Relaxed crystal structures

InAlAs2 (R3m), relaxed in HSE06+D3:
{"group": "R3m", "cell": {"a": 4.11, "c": 20.165}, "sites": [["In", "3a", 0, 0, 0], ["Al", "3a", 0, 0, 0.4985], ["As", "3a", 0, 0, 0.1293], ["As", "3a", 0, 0, 0.6185]]}
